Relaxed surfaces of K2Mn3O7 (P-1)

Miller indices refer to the conventional cell with roughly a = 7.2 Å, b = 7.6 Å, c = 7.5 Å, alpha = 108.2°, beta = 100.9°, gamma = 119.0°. A slab's termination, or an adsorbate's site, needn't be the most stable one. Unless it was free, the lattice is the bulk crystal's, which may come from another functional.

A (1-10) slab (16 K, 24 Mn and 56 O atoms), relaxed in r2SCAN:
96
Lattice="7.5742 0 0 -0.0628 13.115 0 0 0 27.9367" pbc="T T F"
K 0.412 2.529 7.975
K 4.167 9.087 7.975
K 1.547 6.32 8.315
K 5.303 12.877 8.315
O 3.565 0.126 9.832
O 6.677 1.194 9.773
O 4.351 2.833 9.85
O 2.202 4.518 9.789
O 7.32 6.684 9.832
O 2.859 7.751 9.773
O 0.533 9.391 9.85
O 5.957 11.075 9.789
O 7.052 3.871 9.863
O 4.811 5.706 9.854
O 3.233 10.428 9.863
O 0.992 12.263 9.854
O 1.636 1.946 9.953
O 5.392 8.503 9.953
Mn 3.295 1.598 10.841
Mn 5.925 2.519 10.843
Mn 3.739 4.485 10.822
Mn 7.05 8.155 10.841
Mn 2.106 9.077 10.843
Mn 7.495 11.042 10.822
Mn 0.505 0.673 10.863
Mn 1.097 3.572 10.892
Mn 6.513 5.403 10.862
Mn 4.261 7.23 10.863
Mn 4.852 10.13 10.892
Mn 2.694 11.96 10.862
O 7.556 2.213 11.846
O 2.686 3.249 11.843
O 5.387 4.128 11.799
O 3.737 8.771 11.846
O 6.441 9.806 11.843
O 1.568 10.686 11.799
O 2.214 0.384 11.889
O 4.824 1.513 11.886
O 0.376 4.927 11.904
O 3.405 5.951 11.862
O 5.969 6.942 11.889
O 1.005 8.071 11.886
O 4.132 11.485 11.904
O 7.161 12.508 11.862
K 1.608 6.273 13.702
K 5.363 12.83 13.702
K 6.941 3.495 13.925
K 3.123 10.052 13.925
K 3.263 2.08 14.011
K 7.019 8.637 14.011
K 4.779 5.86 14.235
K 0.96 12.417 14.235
O 2.255 0.648 16.033
O 0.417 5.191 16.047
O 6.01 7.205 16.033
O 4.173 11.748 16.047
O 4.818 1.446 16.137
O 7.519 2.326 16.094
O 2.649 3.361 16.091
O 5.381 4.062 16.05
O 2.981 6.182 16.074
O 1 8.004 16.137
O 3.701 8.883 16.094
O 6.405 9.919 16.091
O 1.563 10.619 16.05
O 6.737 12.739 16.074
Mn 1.534 2.003 17.044
Mn 5.29 8.56 17.044
Mn 3.692 0.172 17.075
Mn 6.466 1.09 17.115
Mn 4.28 3.055 17.093
Mn 6.91 3.977 17.095
Mn 2.125 4.902 17.074
Mn 7.448 6.729 17.075
Mn 2.647 7.647 17.115
Mn 0.462 9.613 17.093
Mn 3.092 10.534 17.095
Mn 5.881 11.459 17.074
O 0.994 3.629 17.984
O 4.75 10.186 17.984
O 0.429 1.057 18.147
O 3.153 1.704 18.074
O 5.853 2.742 18.087
O 6.64 5.449 18.104
O 1.576 6.427 18.082
O 4.185 7.614 18.147
O 6.909 8.261 18.074
O 2.035 9.299 18.087
O 2.822 12.006 18.104
O 5.331 12.984 18.082
O 3.528 4.381 18.164
O 7.283 10.938 18.164
K 4.839 5.812 19.622
K 1.021 12.37 19.622
K 2.219 3.045 19.962
K 5.975 9.603 19.962
